Relaxed structures: Fm-3m Au(111) on F-43m AlSb(111)A

9 cells of Au(111) on 4 of AlSb(111)A, with [01-1] along [10-1]; the film is strained by +0.0% and +0.0% in the plane and +0.1% along its normal. The learned potential PET-MAD placed the film on the substrate, for up to three pairs of terminations. DFT then relaxed up to 6 Å on each side of the interface, with the rest of the substrate held and the rest of the film rigid, and the same atoms of each slab alone.

The interface (Al28Au45Sb28), relaxed in r2SCAN+rVV10:
101
Lattice="8.7189 0 0 -4.3594 7.5508 0 0 0 48" pbc="T T F"
Al 0.002 5.039 6.6
Sb 4.36 2.517 7.336
Sb 0.002 2.628 7.711
Sb -2.088 6.24 7.714
Sb 2.092 6.245 7.71
Al 0.003 0.008 8.269
Al 4.361 0.185 8.591
Al 2.34 3.688 8.586
Al 6.38 3.685 8.586
Sb 0.001 0 11.043
Sb 4.36 0.008 11.24
Sb 2.188 3.77 11.237
Sb 6.532 3.77 11.236
Al 2.18 1.258 12.063
Al 6.539 1.258 12.063
Al 0 5.034 12.063
Al 4.359 5.034 12.063
Sb 2.18 1.258 14.732
Sb 6.539 1.258 14.732
Sb 0 5.034 14.732
Sb 4.359 5.034 14.732
Al 0 2.517 15.622
Al 4.359 2.517 15.622
Al -2.18 6.292 15.622
Al 2.18 6.292 15.622
Sb 0 2.517 18.292
Sb 4.359 2.517 18.292
Sb -2.18 6.292 18.292
Sb 2.18 6.292 18.292
Al 0 0 19.182
Al 4.359 0 19.182
Al -2.18 3.775 19.182
Al 2.18 3.775 19.182
Sb 0 0 21.851
Sb 4.359 0 21.851
Sb -2.18 3.775 21.851
Sb 2.18 3.775 21.851
Al 2.18 1.258 22.741
Al 6.539 1.258 22.741
Al 0 5.034 22.741
Al 4.359 5.034 22.741
Sb 2.175 1.216 25.393
Sb 6.563 1.236 25.392
Sb 4.385 5.049 25.393
Sb 0.003 5.026 25.471
Al 4.357 2.511 26.14
Al 0.017 2.474 26.304
Al 2.219 6.288 26.312
Al -2.188 6.288 26.383
Sb 4.417 2.471 28.765
Sb 0.014 2.527 29.016
Sb 2.161 6.248 29.026
Sb -2.415 6.41 29.091
Al -2.199 3.814 29.791
Al -0.062 7.532 29.789
Al 2.314 3.673 29.909
Au 8.482 0.121 30.328
Au 4.24 2.546 31.804
Au 5.811 0.026 31.888
Au 1.332 2.358 31.883
Au 7.201 2.455 31.889
Au 0.003 4.989 31.923
Au 5.771 5.047 31.91
Au 2.943 5.15 31.895
Au -1.512 7.519 31.905
Au 1.426 0.763 34.22
Au 7.306 0.778 34.202
Au 2.894 3.32 34.222
Au 4.377 5.876 34.225
Au 4.362 0.82 34.25
Au 0.001 3.297 34.277
Au 5.793 3.305 34.254
Au -1.451 5.833 34.276
Au 1.468 5.841 34.278
Au 0.061 1.603 36.595
Au 2.968 1.603 36.595
Au 5.874 1.603 36.595
Au -1.392 4.12 36.595
Au 1.514 4.12 36.595
Au 4.421 4.12 36.595
Au -2.845 6.637 36.595
Au 0.061 6.637 36.595
Au 2.968 6.637 36.595
Au -1.388 2.44 38.968
Au 1.518 2.44 38.968
Au 4.424 2.44 38.968
Au -2.841 4.957 38.968
Au 0.065 4.957 38.968
Au 2.971 4.957 38.968
Au -4.294 7.474 38.968
Au -1.388 7.474 38.968
Au 1.518 7.474 38.968
Au 1.518 0.764 41.397
Au 4.424 0.764 41.397
Au 7.33 0.764 41.397
Au 0.064 3.281 41.397
Au 2.971 3.281 41.397
Au 5.877 3.281 41.397
Au -1.389 5.798 41.397
Au 1.518 5.798 41.397
Au 4.424 5.798 41.397

The strained slab of Fm-3m Au(111) alone (Au45), relaxed in r2SCAN+rVV10:
45
Lattice="8.7189 0 0 -4.3594 7.5508 0 0 0 23.04" pbc="T T F"
Au 1.401 2.515 6.78
Au 4.307 2.515 6.78
Au 7.213 2.515 6.78
Au -0.052 5.032 6.78
Au 2.854 5.032 6.78
Au 5.76 5.032 6.78
Au -1.506 7.549 6.78
Au 1.401 7.549 6.78
Au 4.307 7.549 6.78
Au 1.404 0.837 9.17
Au 4.311 0.837 9.17
Au 7.217 0.837 9.17
Au -0.049 3.354 9.17
Au 2.857 3.354 9.17
Au 5.764 3.354 9.17
Au -1.502 5.871 9.17
Au 1.404 5.871 9.17
Au 4.311 5.871 9.17
Au -0.019 1.662 11.527
Au 2.887 1.662 11.527
Au 5.793 1.662 11.527
Au -1.472 4.179 11.527
Au 1.434 4.179 11.527
Au 4.34 4.179 11.527
Au -2.925 6.696 11.527
Au -0.019 6.696 11.527
Au 2.887 6.696 11.527
Au 1.438 2.499 13.899
Au 4.344 2.499 13.899
Au 7.25 2.499 13.899
Au -0.016 5.016 13.899
Au 2.891 5.016 13.899
Au 5.797 5.016 13.899
Au -1.469 7.533 13.899
Au 1.438 7.533 13.899
Au 4.344 7.533 13.899
Au 1.437 0.823 16.329
Au 4.343 0.823 16.329
Au 7.25 0.823 16.329
Au -0.016 3.34 16.329
Au 2.89 3.34 16.329
Au 5.796 3.34 16.329
Au -1.469 5.857 16.329
Au 1.437 5.857 16.329
Au 4.343 5.857 16.329

The interface (Al28Au45Sb28), relaxed in r2SCAN+rVV10:
101
Lattice="8.7189 0 0 -4.3594 7.5508 0 0 0 48" pbc="T T F"
Sb 4.359 2.458 6.507
Sb -2.126 6.327 6.512
Sb 2.126 6.329 6.515
Al 4.357 0.007 7.675
Al 2.756 4.11 7.747
Al 5.966 4.109 7.749
Al 4.362 6.901 7.748
Sb 0.003 0.021 10.337
Sb -2.167 3.775 10.338
Sb 2.175 3.778 10.338
Sb 4.361 0.006 10.355
Al 2.193 1.262 11.225
Al 6.529 1.259 11.224
Al 4.364 5.043 11.235
Al 0.002 5.053 11.224
Sb 2.18 1.258 13.904
Sb 6.539 1.258 13.904
Sb 0 5.034 13.904
Sb 4.359 5.034 13.904
Al 0 2.517 14.793
Al 4.359 2.517 14.793
Al -2.18 6.292 14.793
Al 2.18 6.292 14.793
Sb 0 2.517 17.463
Sb 4.359 2.517 17.463
Sb -2.18 6.292 17.463
Sb 2.18 6.292 17.463
Al 0 0 18.353
Al 4.359 0 18.353
Al -2.18 3.775 18.353
Al 2.18 3.775 18.353
Sb 0 0 21.023
Sb 4.359 0 21.023
Sb -2.18 3.775 21.023
Sb 2.18 3.775 21.023
Al 2.18 1.258 21.912
Al 6.539 1.258 21.912
Al 0 5.034 21.912
Al 4.359 5.034 21.912
Sb 2.18 1.258 24.582
Sb 6.539 1.258 24.582
Sb 0 5.034 24.582
Sb 4.359 5.034 24.582
Al -0.03 2.51 25.432
Al 2.17 6.321 25.432
Al 4.384 2.502 25.484
Al -2.174 6.288 25.547
Al 2.173 3.775 27.971
Sb -0.209 2.471 28.089
Sb 2.107 6.487 28.089
Sb 4.459 2.453 28.171
Sb -2.146 6.265 28.262
Al -4.332 7.527 29.171
Al 4.276 0.035 29.465
Al 6.464 3.816 29.465
Sb 1.602 4.097 30.464
Au 8.592 0.047 31.615
Au 5.698 0.079 31.674
Au 7.12 2.541 31.672
Au 5.784 5.034 31.667
Au -1.494 7.546 31.663
Au 4.267 2.543 31.936
Au -0.168 5.112 32.06
Au 1.368 2.228 32.197
Au 3.106 5.21 32.208
Au 7.302 0.801 34.174
Au 4.418 0.799 34.312
Au 5.858 3.298 34.309
Au -1.439 5.848 34.33
Au 1.503 0.728 34.413
Au -0.007 3.312 34.364
Au 2.948 3.31 34.368
Au 1.473 5.873 34.364
Au 4.468 5.859 34.416
Au 0.103 1.602 36.695
Au 3.01 1.602 36.695
Au 5.916 1.602 36.695
Au -1.35 4.119 36.695
Au 1.556 4.119 36.695
Au 4.463 4.119 36.695
Au -2.803 6.636 36.695
Au 0.103 6.636 36.695
Au 3.01 6.636 36.695
Au -1.346 2.439 39.067
Au 1.56 2.439 39.067
Au 4.466 2.439 39.067
Au -2.799 4.956 39.067
Au 0.107 4.956 39.067
Au 3.013 4.956 39.067
Au -4.253 7.473 39.067
Au -1.346 7.473 39.067
Au 1.56 7.473 39.067
Au 1.559 0.763 41.497
Au 4.466 0.763 41.497
Au 7.372 0.763 41.497
Au 0.106 3.28 41.497
Au 3.013 3.28 41.497
Au 5.919 3.28 41.497
Au -1.347 5.797 41.497
Au 1.559 5.797 41.497
Au 4.466 5.797 41.497
